Relaxed structures from a DFT study of C on Ga's site at the Ga core of the 90° Shockley partial in GaAs (F-43m)

They can include metastable forms and reference structures, such as a clean host or a free molecule. Learned potentials proposed many of the starting structures, and made any amorphous part.

The defect in the dipole's cell (As288CGa287, charge -1), relaxed in r2SCAN:
576
Lattice="19.6274 -19.6999 0.0151 21.968 19.6999 -0.0305 0 0 16.0337" pbc="T T T"
As 20.436 -16.829 0.011
Ga 22.717 -15.991 0.027
As 15.68 -13.536 0.013
As 22.623 -13.539 0.017
Ga 18 -12.714 0.017
Ga 24.91 -12.7 0.018
As 10.982 -10.252 0.014
As 17.969 -10.253 0.011
As 24.876 -10.257 0.009
Ga 20.289 -9.439 0.012
As 20.321 -6.98 0.01
As 27.183 -7.012 0.001
Ga 22.64 -6.163 0.006
Ga 29.483 -6.229 0.015
Ga 15.7 -6.137 0
As 29.517 -3.788 -0.004
As 36.21 -3.76 0.003
As 22.758 -3.701 0.001
Ga 18.183 -2.868 0.001
As 18.513 -0.422 -0.002
As 35.442 2.817 0.007
As 21.141 2.868 -0.002
As 14.379 3.001 0.019
Ga 23.474 3.705 -0.01
Ga 37.75 3.702 -0.006
Ga 16.655 3.758 0.014
As 30.604 6.102 0.02
As 16.717 6.193 0.012
As 23.586 6.163 -0.006
Ga 12.146 6.992 -0.006
Ga 19.01 7.001 0
Ga 25.917 6.979 -0.006
Ga 32.943 6.954 0
As 12.138 9.42 -0.007
As 19.03 9.449 0.001
As 25.953 9.443 -0.01
Ga 14.433 10.221 0.027
Ga 21.328 10.277 -0.011
Ga 28.278 10.271 -0.004
As 21.294 12.732 -0.016
As 28.254 12.741 -0.021
Ga 16.678 13.498 -0.005
Ga 23.599 13.56 -0.024
Ga 18.84 16.81 -0.02
Ga 7.903 0.421 0.112
As 7.642 2.897 0.068
Ga 30.595 3.612 0.068
As 14.4 12.657 0.062
Ga 31.803 -3.009 0.159
Ga 13.884 0.621 0.282
As 32.284 -0.656 0.558
Ga 11.647 0.63 1.321
As 12.244 -3.564 1.848
Ga 12.178 -6.047 1.937
As 28.744 -0.48 1.945
As 34.678 -0.522 1.898
Ga 24.317 0.419 1.931
As 10.978 2.946 1.925
As 22.009 19.281 1.943
As 16.984 -16.822 2.016
Ga 19.285 -15.993 2.021
As 19.173 -13.538 2.017
As 26.047 -13.497 2.02
Ga 14.472 -12.747 2.019
Ga 21.476 -12.717 2.021
As 14.467 -10.262 2.008
As 21.438 -10.263 2.016
As 28.309 -10.249 2.002
Ga 30.62 -9.498 2.008
Ga 9.817 -9.38 2.015
Ga 16.802 -9.433 2.018
Ga 23.742 -9.446 2.018
As 30.61 -7.075 2.005
As 16.838 -6.964 2.02
As 23.765 -6.993 2.012
As 9.826 -6.884 1.992
Ga 19.176 -6.155 2.016
Ga 26.067 -6.182 2.004
As 5.029 -3.668 2.008
As 19.299 -3.693 2.018
As 26.153 -3.726 1.998
Ga 21.639 -2.867 2.005
Ga 28.456 -2.939 1.999
Ga 35.106 -2.92 2.017
Ga 7.348 -2.797 2.038
Ga 14.684 -2.808 1.98
As 21.958 -0.416 1.986
Ga 4.646 0.43 2.046
Ga 17.495 0.412 2.037
Ga 39.307 0.422 1.961
As 4.24 2.878 2.011
As 17.724 2.869 2.015
As 24.636 2.868 1.984
Ga 34.172 3.554 2.018
Ga 20.025 3.7 2.008
Ga 27.013 3.663 1.988
Ga 6.49 3.769 2.022
Ga 13.222 3.828 1.989
As 27.091 6.136 1.992
As 34.105 6.064 1.997
As 13.278 6.246 2.015
As 20.131 6.156 2.004
Ga 29.441 6.943 2.029
Ga 8.704 7.024 1.973
Ga 15.581 6.996 2.016
Ga 22.439 6.989 2
As 15.586 9.43 2.025
As 22.475 9.448 1.996
As 29.464 9.435 2.001
Ga 17.874 10.256 2.005
Ga 24.79 10.275 1.994
As 17.834 12.702 2.001
As 24.764 12.735 1.987
Ga 20.122 13.535 1.989
Ga 27.082 13.572 1.988
As 20.015 15.985 1.976
Ga 22.298 16.822 1.966
Ga 32.888 -6.259 2.101
As 15.206 -0.399 2.069
As 31.716 2.749 2.111
As 32.859 -3.831 2.182
As 7.011 -0.35 2.213
Ga 31.019 0.362 2.354
As 11.752 -0.36 3.637
Ga 11.189 -2.751 3.906
Ga 27.627 0.396 3.907
Ga 35.833 0.402 3.875
As 20.438 -16.828 4.026
Ga 22.728 -16 4.035
As 15.687 -13.538 4.019
As 22.619 -13.548 4.027
Ga 18.007 -12.717 4.022
Ga 24.907 -12.724 4.04
As 10.98 -10.259 4.015
As 17.975 -10.257 4.019
As 24.867 -10.28 4.026
Ga 27.161 -9.476 4.01
Ga 13.304 -9.387 4.002
Ga 20.293 -9.442 4.022
As 20.325 -6.985 4.018
As 27.158 -7.045 4.01
As 13.322 -6.898 3.978
Ga 29.467 -6.329 4.006
Ga 22.641 -6.17 4.02
Ga 15.678 -6.109 4.022
Ga 8.675 -6.005 4.01
As 29.463 -3.916 3.987
As 22.753 -3.711 4.01
As 36.241 -3.749 4.015
As 15.774 -3.643 4.033
As 8.702 -3.501 4.001
Ga 3.785 -2.883 4.003
Ga 18.155 -2.851 4.021
Ga 25.066 -2.884 4.001
As 3.436 -0.428 3.982
As 25.325 -0.429 3.98
As 38.195 -0.424 3.959
Ga 1.126 0.416 3.985
Ga 20.859 0.417 4.026
As 28.148 2.82 4.016
As 35.442 2.847 4.012
As 14.289 2.869 3.972
As 21.154 2.868 4.008
As 7.577 3 4.034
Ga 16.582 3.686 4.01
Ga 23.487 3.7 3.994
Ga 37.761 3.702 3.989
Ga 9.859 3.805 3.952
As 16.683 6.141 4.017
As 9.851 6.236 3.961
As 23.597 6.162 3.997
Ga 32.943 6.944 4.001
Ga 12.141 7.022 4.015
Ga 18.982 6.965 4.007
Ga 25.928 6.986 3.993
As 12.133 9.448 4.014
As 19.011 9.418 4.005
As 25.971 9.456 3.993
Ga 14.44 10.212 4.034
Ga 21.309 10.253 4.001
Ga 28.302 10.3 3.998
As 21.271 12.707 3.995
As 28.307 12.784 3.985
Ga 16.69 13.505 4.012
Ga 23.572 13.531 3.989
As 23.457 15.984 3.978
Ga 18.868 16.821 3.984
As 18.509 -0.407 4.084
Ga 14.048 0.394 4.057
Ga 30.582 3.593 4.106
As 30.599 6.088 4.058
As 14.422 12.641 4.061
Ga 31.681 -3.038 4.193
Ga 8.077 0.61 4.279
As 31.174 -0.635 4.701
Ga 10.305 0.593 5.334
As 28.87 -0.621 5.746
As 34.835 -0.463 5.916
As 10.943 2.914 5.924
As 16.972 -16.824 6.03
Ga 19.281 -15.998 6.035
As 19.17 -13.541 6.032
Ga 14.51 -12.7 6.02
Ga 21.479 -12.729 6.037
As 21.436 -10.273 6.031
As 28.31 -10.262 6.012
As 14.483 -10.23 6.007
Ga 23.745 -9.472 6.042
Ga 30.611 -9.479 6.033
Ga 9.818 -9.394 6.019
Ga 16.815 -9.422 6.019
As 30.607 -7.051 6.033
As 16.849 -6.962 6.015
As 23.761 -7.015 6.029
As 9.826 -6.905 6.014
Ga 19.182 -6.152 6.02
Ga 26.061 -6.208 6.018
Ga 12.171 -6.053 6.001
As 26.131 -3.76 6.01
As 4.997 -3.71 5.997
As 19.306 -3.696 6.016
As 12.225 -3.568 5.998
Ga 28.433 -3.023 5.972
Ga 21.642 -2.87 6.014
Ga 35.093 -2.927 6.007
Ga 7.304 -2.826 5.98
As 6.739 -0.423 6.033
As 21.959 -0.421 6.028
Ga 4.464 0.394 6.024
Ga 24.278 0.434 6
Ga 39.309 0.422 5.961
As 4.235 2.862 6.021
As 17.691 2.863 6.02
As 24.616 2.878 6.007
Ga 13.23 3.712 5.984
Ga 20.009 3.685 6.008
Ga 26.978 3.694 5.992
Ga 34.251 3.689 6.031
As 20.121 6.145 6.011
As 13.258 6.16 6
As 27.077 6.157 6.006
As 34.156 6.154 6.008
Ga 8.709 7 5.98
Ga 15.554 6.963 6.02
Ga 22.433 6.973 6.002
Ga 29.425 6.967 6.033
As 15.573 9.405 6.034
As 22.467 9.431 6.003
As 29.457 9.446 6.01
Ga 17.867 10.227 6.01
Ga 24.782 10.253 5.998
As 17.836 12.672 6.005
As 24.748 12.71 5.991
Ga 20.117 13.526 6.002
Ga 27.063 13.54 5.983
As 20.011 15.979 5.992
Ga 22.291 16.818 5.988
As 22.009 19.28 5.974
As 26.05 -13.521 6.054
Ga 32.904 -6.277 6.079
As 32.874 -3.844 6.137
Ga 14.631 -2.782 6.058
Ga 17.305 0.418 6.082
As 31.921 2.816 6.127
Ga 6.497 3.74 6.068
As 14.911 -0.332 6.213
Ga 32.587 0.429 6.393
As 10.157 -0.405 7.625
Ga 10.808 -2.775 7.899
As 25.487 -0.424 7.933
Ga 27.883 0.412 7.87
Ga 35.934 0.38 7.901
Ga 9.856 3.758 7.935
As 20.447 -16.831 8.039
Ga 22.744 -16.013 8.046
As 22.634 -13.557 8.042
As 15.681 -13.532 8.031
Ga 18.002 -12.712 8.034
As 10.98 -10.251 8.03
As 17.968 -10.25 8.029
Ga 27.183 -9.455 8.02
Ga 13.311 -9.408 8.016
Ga 20.288 -9.436 8.03
As 20.321 -6.978 8.028
As 27.202 -7.005 8.021
As 13.347 -6.932 7.993
Ga 22.641 -6.161 8.026
Ga 29.506 -6.208 8.032
Ga 8.591 -6.113 8.015
Ga 15.696 -6.135 8.021
As 29.564 -3.751 8.016
As 36.228 -3.79 8.002
As 8.497 -3.663 8.003
As 15.818 -3.678 8.02
As 22.759 -3.7 8.02
Ga 3.803 -2.881 8.014
Ga 18.175 -2.867 8.024
Ga 25.078 -2.867 8.005
As 18.491 -0.421 8.043
As 38.239 -0.436 7.978
Ga 1.123 0.409 8.037
Ga 20.821 0.418 8.015
As 7.642 2.801 8.015
As 35.449 2.823 8.024
As 21.133 2.867 8.018
As 28.186 2.852 7.971
As 14.35 2.987 8.021
Ga 16.631 3.746 8.024
Ga 23.468 3.703 8.009
Ga 37.76 3.708 8.012
As 30.603 6.102 8.033
As 9.837 6.192 7.975
As 16.705 6.182 8.026
As 23.58 6.159 8.012
Ga 12.134 6.975 7.999
Ga 18.999 6.989 8.017
Ga 25.912 6.972 8.012
Ga 32.941 6.958 8.011
As 12.132 9.405 8.006
As 19.019 9.436 8.019
As 25.946 9.433 8.008
Ga 14.428 10.206 8.039
Ga 21.317 10.259 8.009
Ga 28.272 10.26 8.015
As 21.278 12.711 8.007
As 28.244 12.722 7.997
Ga 16.688 13.47 8.006
Ga 23.58 13.534 8
As 23.469 15.986 7.99
Ga 18.852 16.799 7.998
Ga 24.936 -12.758 8.082
As 24.894 -10.294 8.05
As 3.439 -0.436 8.056
Ga 7.833 0.295 8.071
Ga 30.596 3.613 8.077
As 14.403 12.644 8.073
Ga 31.878 -3.017 8.2
Ga 13.841 0.609 8.301
As 32.437 -0.627 8.689
Ga 11.576 0.615 9.309
As 34.711 -0.613 9.775
As 12.226 -3.542 9.875
As 28.77 -0.477 9.934
Ga 24.315 0.423 9.946
As 10.97 2.944 9.92
As 16.986 -16.82 10.036
Ga 19.291 -15.992 10.038
As 19.172 -13.537 10.035
Ga 14.47 -12.745 10.035
Ga 21.477 -12.719 10.033
As 14.464 -10.26 10.026
As 21.44 -10.264 10.03
As 28.302 -10.291 10.018
Ga 23.747 -9.452 10.035
Ga 30.61 -9.526 10.023
Ga 9.819 -9.385 10.036
Ga 16.799 -9.433 10.034
As 30.602 -7.097 10.022
As 16.836 -6.964 10.038
As 23.77 -6.996 10.027
As 9.829 -6.894 10.014
Ga 19.173 -6.154 10.033
Ga 26.072 -6.181 10.018
Ga 12.172 -6.03 9.963
As 5.02 -3.673 10.024
As 19.297 -3.693 10.037
As 26.162 -3.724 10.008
Ga 35.104 -3.032 10.022
Ga 21.635 -2.864 10.019
Ga 28.467 -2.936 10.013
Ga 14.664 -2.806 10.002
Ga 7.304 -2.702 9.994
As 21.956 -0.414 10.005
Ga 4.707 0.341 10.008
Ga 39.277 0.424 10.002
As 4.236 2.802 10.031
As 17.703 2.865 10.03
As 24.634 2.87 10.001
Ga 34.156 3.567 10.023
Ga 20.01 3.695 10.025
Ga 27.011 3.664 10.005
Ga 13.213 3.827 9.994
As 27.089 6.137 10.01
As 34.101 6.072 10.01
As 13.27 6.241 10.025
As 20.123 6.152 10.023
Ga 29.438 6.946 10.044
Ga 8.696 6.973 9.982
Ga 15.575 6.988 10.031
Ga 22.433 6.984 10.018
As 15.581 9.421 10.041
As 22.47 9.441 10.016
As 29.463 9.435 10.02
Ga 17.87 10.246 10.026
Ga 24.786 10.269 10.011
As 17.829 12.693 10.025
As 24.761 12.727 10.006
Ga 20.117 13.525 10.013
Ga 27.076 13.573 10.002
As 20.006 15.977 10.005
Ga 22.288 16.815 9.995
As 21.969 19.272 10.001
As 26.084 -13.661 10.079
Ga 32.888 -6.31 10.12
As 15.127 -0.389 10.126
Ga 17.436 0.41 10.076
As 31.705 2.766 10.131
Ga 6.538 3.533 10.062
As 32.853 -3.881 10.225
As 7.073 -0.283 10.27
Ga 31.026 0.382 10.405
As 11.541 -0.292 11.684
As 8.695 -3.496 11.946
Ga 11.139 -2.72 11.92
As 38.077 -0.431 11.945
Ga 27.645 0.392 11.91
Ga 35.686 0.404 11.941
As 20.446 -16.827 12.04
Ga 22.736 -15.994 12.025
As 15.675 -13.545 12.035
As 22.622 -13.547 12.034
Ga 24.923 -12.757 12.035
Ga 17.998 -12.722 12.035
As 10.981 -10.259 12.036
As 17.969 -10.262 12.033
As 24.872 -10.305 12.033
Ga 27.16 -9.49 12.021
Ga 13.302 -9.383 12.021
Ga 20.289 -9.446 12.033
As 27.155 -7.056 12.022
As 20.324 -6.988 12.03
As 13.32 -6.892 11.997
Ga 29.464 -6.341 12.023
Ga 22.638 -6.165 12.026
Ga 15.677 -6.107 12.04
Ga 8.673 -5.997 12.019
As 29.454 -3.927 12.001
As 22.753 -3.708 12.018
As 15.768 -3.641 12.049
Ga 3.796 -2.862 12.02
Ga 18.15 -2.851 12.038
Ga 25.066 -2.881 12.008
As 3.467 -0.413 11.99
As 25.339 -0.427 11.984
Ga 1.144 0.417 12.007
Ga 20.853 0.418 12.041
As 28.149 2.821 12.031
As 14.27 2.876 11.987
As 21.15 2.87 12.022
As 35.415 2.853 12.016
Ga 16.573 3.682 12.028
Ga 23.485 3.701 12.011
Ga 37.753 3.694 12.001
Ga 9.898 3.759 11.984
As 16.678 6.139 12.035
As 9.834 6.191 11.98
As 23.597 6.164 12.015
Ga 32.942 6.945 12.022
Ga 12.13 6.991 12.033
Ga 18.979 6.966 12.027
Ga 25.929 6.988 12.013
As 12.122 9.422 12.031
As 19.011 9.42 12.027
As 25.973 9.46 12.011
Ga 21.311 10.256 12.021
Ga 28.303 10.307 12.017
As 21.276 12.711 12.017
As 28.31 12.793 11.999
Ga 16.68 13.49 12.037
Ga 23.579 13.54 12.006
As 23.467 15.992 11.999
Ga 18.844 16.816 12.002
As 36.222 -3.76 12.056
As 18.499 -0.407 12.099
Ga 13.904 0.415 12.093
Ga 30.572 3.613 12.128
As 30.595 6.1 12.074
Ga 14.433 10.187 12.053
As 14.416 12.615 12.087
Ga 31.668 -3.05 12.223
As 7.693 2.72 12.226
As 31.143 -0.644 12.696
C 8.202 0.978 12.988
Ga 10.154 0.71 13.456
As 28.854 -0.636 13.763
Ga 7.407 -2.71 13.915
As 6.957 -0.175 13.947
As 16.961 -16.825 14.04
Ga 19.274 -16.001 14.039
As 19.161 -13.544 14.043
Ga 14.507 -12.704 14.039
Ga 21.469 -12.73 14.042
As 21.43 -10.274 14.04
As 28.31 -10.267 14.026
As 14.483 -10.234 14.022
Ga 23.735 -9.463 14.032
Ga 30.611 -9.487 14.049
Ga 9.819 -9.387 14.039
Ga 16.815 -9.425 14.035
As 16.852 -6.965 14.028
As 23.752 -7.011 14.032
As 9.826 -6.893 14.027
Ga 19.185 -6.155 14.033
Ga 26.054 -6.213 14.027
Ga 12.169 -6.039 14.017
As 26.115 -3.765 14.019
As 19.31 -3.7 14.027
As 5.072 -3.612 14.005
As 12.212 -3.548 14.002
Ga 28.415 -3.039 13.988
Ga 21.646 -2.871 14.026
Ga 35.057 -2.92 14.044
As 34.749 -0.462 13.989
As 21.973 -0.422 14.033
Ga 24.294 0.431 14.009
Ga 39.245 0.416 13.966
Ga 4.565 0.494 13.955
As 4.237 2.924 14.032
As 17.692 2.867 14.036
As 24.619 2.878 14.021
As 10.982 2.962 13.989
Ga 13.271 3.729 14.019
Ga 20.013 3.69 14.024
Ga 26.98 3.692 14.01
As 34.154 6.149 14.026
As 13.264 6.172 14.027
As 20.128 6.153 14.027
As 27.08 6.157 14.023
Ga 8.717 6.998 14
Ga 15.561 6.97 14.042
Ga 22.442 6.986 14.019
As 22.484 9.449 14.02
As 29.459 9.452 14.028
Ga 17.869 10.238 14.03
Ga 24.802 10.283 14.014
As 17.834 12.684 14.033
As 24.785 12.753 14.006
Ga 20.116 13.538 14.017
Ga 27.108 13.606 13.997
As 20.008 15.994 14.009
Ga 22.293 16.831 13.999
As 21.984 19.289 13.975
As 26.061 -13.524 14.058
As 30.598 -7.061 14.051
Ga 32.893 -6.287 14.098
Ga 14.623 -2.775 14.071
Ga 17.292 0.423 14.087
As 31.899 2.831 14.136
Ga 6.52 3.739 14.117
Ga 34.233 3.682 14.057
Ga 29.425 6.972 14.055
As 15.577 9.41 14.057
As 32.85 -3.861 14.163
As 14.885 -0.321 14.209
Ga 32.468 0.432 14.419
As 10.181 -0.38 15.704
Ga 10.824 -2.772 15.927
Ga 27.891 0.406 15.897
Ga 27.175 -9.454 16.03
Ga 13.314 -9.412 16.029
As 13.351 -6.937 16
Ga 8.595 -6.086 16.022
As 15.823 -3.679 16.024
As 8.503 -3.616 15.999
Ga 25.077 -2.87 16.023
Ga 3.843 -2.842 16.02
As 3.559 -0.384 16.018
As 25.491 -0.428 15.95
As 38.203 -0.431 15.995
Ga 1.176 0.417 16.011
Ga 20.84 0.418 16.017
Ga 35.875 0.357 16.006
As 28.187 2.848 15.99
Ga 9.878 3.804 15.986
As 9.845 6.229 16.008
As 23.502 16.017 15.997
